Relaxed crystal structures

MgF2 (Pa-3), relaxed in HSE06:
{"group": "Pa-3", "cell": {"a": 4.952}, "sites": [["Mg", "4a", 0, 0, 0], ["F", "8c", 0.3401, 0.3401, 0.3401]]}

SrMg2F6 (Fm-3m), relaxed in HSE06:
{"group": "Fm-3m", "cell": {"a": 7.823}, "sites": [["Sr", "4a", 0, 0, 0], ["Mg", "8c", 0.25, 0.25, 0.25], ["F", "24d", 0, 0.25, 0.25]]}

MgF2 (Fm-3m), relaxed in HSE06:
{"group": "Fm-3m", "cell": {"a": 4.935}, "sites": [["Mg", "4a", 0, 0, 0], ["F", "8c", 0.25, 0.25, 0.25]]}
